Relaxed structures: Cd0.5625Mg0.4375Se0.6875Te0.3125/In0.1875Al0.8125As0.375Sb0.625 on GaSb(110)

Each layer is strained to the substrate's lattice, and an alloy is one quasirandom cell.

Bulk Cd0.5625Mg0.4375Se0.6875Te0.3125, strained in its (110) plane (9 Cd, 7 Mg, 11 Se and 5 Te atoms), relaxed in r2SCAN+rVV10:
32
Lattice="8.6394 0 0 0 12.218 0 0 0 8.8353" pbc="T T T"
Cd 4.388 0.188 1.087
Cd 8.563 0.154 1.089
Se 2.24 4.453 1.06
Te 6.415 4.48 1.068
Cd 0.1 6.027 1.071
Te 2.172 10.723 1.097
Se 6.46 10.768 1.122
Mg 4.196 6.118 1.232
Cd 2.176 3.048 3.322
Cd 6.389 9.255 3.323
Se 0.013 1.527 3.355
Se 4.312 1.482 3.402
Cd 6.472 2.999 3.421
Se 4.335 7.533 3.372
Te 8.628 7.572 3.389
Cd 2.257 9.183 3.437
Mg 4.319 5.978 5.435
Cd 0.006 0.025 5.538
Mg 4.319 0.067 5.543
Mg 8.638 5.85 5.538
Se 2.234 10.802 5.535
Se 6.414 10.802 5.507
Se 2.189 4.506 5.562
Se 6.448 4.526 5.579
Se 4.307 1.56 7.641
Mg 6.453 2.953 7.6
Te 0.032 7.638 7.631
Mg 2.19 9.304 7.577
Se 0.011 1.616 7.69
Mg 2.188 3.034 7.71
Te 4.282 7.561 7.708
Cd 6.446 9.318 7.725

A superlattice of the two layers (26 Al, 12 As, 18 Cd, 6 In, 14 Mg, 20 Sb, 22 Se and 10 Te atoms), relaxed in r2SCAN:
128
Lattice="8.6394 0 0 0 12.218 0 0 0 34.6577" pbc="T T T"
Cd 0.087 6.138 0.908
Cd 8.549 0.114 0.97
Cd 4.417 0.036 1.124
Se 2.154 4.396 1.077
Te 6.46 4.448 1.072
Te 2.134 10.608 1.094
Se 6.514 10.58 1.092
Mg 4.169 6.078 1.152
Se 8.635 1.369 3.331
Cd 2.161 2.881 3.324
Cd 6.397 9.046 3.315
Cd 6.468 2.861 3.4
Se 4.329 7.341 3.392
Te 8.636 7.382 3.423
Cd 2.254 8.999 3.42
Se 4.313 1.336 3.455
Mg 4.315 5.812 5.461
Se 2.233 10.643 5.519
Se 6.409 10.649 5.469
Cd 0.004 12.098 5.532
Se 2.188 4.341 5.567
Se 6.443 4.363 5.585
Mg 8.636 5.673 5.577
Mg 4.316 12.13 5.577
Mg 6.458 2.793 7.609
Mg 2.182 9.152 7.572
Se 4.308 1.405 7.675
Se 0.014 1.459 7.699
Mg 2.188 2.878 7.711
Te 4.275 7.413 7.713
Te 0.032 7.472 7.665
Cd 6.448 9.163 7.687
Se 2.224 4.31 9.878
Te 6.409 4.326 9.915
Te 2.168 10.557 9.944
Se 6.464 10.62 9.918
Cd 4.382 0.032 9.967
Cd 8.569 0.007 9.952
Cd 0.087 5.895 9.973
Mg 4.183 5.958 10.061
Cd 2.167 2.887 12.118
Cd 6.39 9.099 12.101
Se 0.014 1.36 12.238
Se 4.33 7.38 12.192
Se 4.305 1.328 12.29
Cd 6.475 2.843 12.268
Te 8.622 7.414 12.318
Cd 2.251 9.037 12.303
Mg 4.333 5.818 14.241
Se 2.19 4.375 14.33
Se 6.407 10.659 14.267
Se 6.45 4.36 14.437
Se 2.237 10.644 14.422
Mg 4.322 12.131 14.436
Cd 8.638 12.076 14.443
Mg 8.633 5.701 14.485
Mg 2.179 2.941 16.465
Te 4.292 7.457 16.481
Mg 2.178 9.24 16.549
Se 4.309 1.437 16.585
Se 0.015 1.498 16.622
Mg 6.466 2.929 16.565
Te 0.024 7.505 16.613
Cd 6.455 9.27 16.554
Sb 2.129 4.58 18.714
Sb 6.494 11.02 18.674
Al 4.281 0.239 18.777
Al 0.031 0.265 18.794
Sb 6.519 4.64 18.76
Al 4.3 6.094 18.78
Sb 2.134 10.901 18.763
Al 0.034 6.193 18.932
As 4.319 1.712 20.75
Al 2.13 2.992 20.837
Al 6.51 2.998 20.84
Sb 4.225 7.86 20.751
As 8.638 1.603 20.893
As 0.108 7.762 20.852
In 6.605 9.339 20.905
Al 2.023 9.364 20.939
Al 0.024 6.301 22.849
In 4.303 0.056 22.851
Sb 2.04 4.586 22.95
Sb 6.618 4.606 22.938
Al 0.009 0.143 22.981
In 4.32 6.167 22.957
As 2.021 10.829 22.954
As 6.608 10.906 23.038
Al 2.124 9.44 25.012
Al 6.52 9.45 25.031
As 0.012 1.613 25.073
Sb 4.315 1.735 25.114
Al 2.008 3.103 25.12
Al 6.641 3.109 25.109
Sb 0.001 7.821 25.059
Sb 4.325 7.926 25.123
Al 0.016 0.32 27.212
Al 4.313 6.237 27.198
Sb 2.118 10.916 27.248
Sb 6.514 10.99 27.206
Al 4.3 0.234 27.3
Sb 2.123 4.68 27.269
Sb 6.528 4.705 27.253
Al 0.021 6.328 27.293
As 0.003 1.615 29.347
As 4.319 1.714 29.267
Al 6.506 3.005 29.326
As 0.102 7.756 29.312
Sb 4.23 7.831 29.317
Al 2.137 3.01 29.373
Al 2.022 9.332 29.409
In 6.603 9.326 29.465
In 4.299 0.059 31.344
Al 0.028 6.291 31.286
Al 0.013 0.16 31.429
Sb 6.613 4.616 31.428
As 2.023 10.844 31.402
Sb 2.05 4.588 31.522
In 4.325 6.185 31.545
As 6.606 10.926 31.597
Sb 8.632 7.848 33.429
Al 2.151 9.366 33.389
As 0.026 1.605 33.49
Al 6.628 3.003 33.515
Sb 4.321 1.689 33.606
Al 6.495 9.426 33.576
Al 2.037 3.057 33.676
Sb 4.324 7.914 33.722
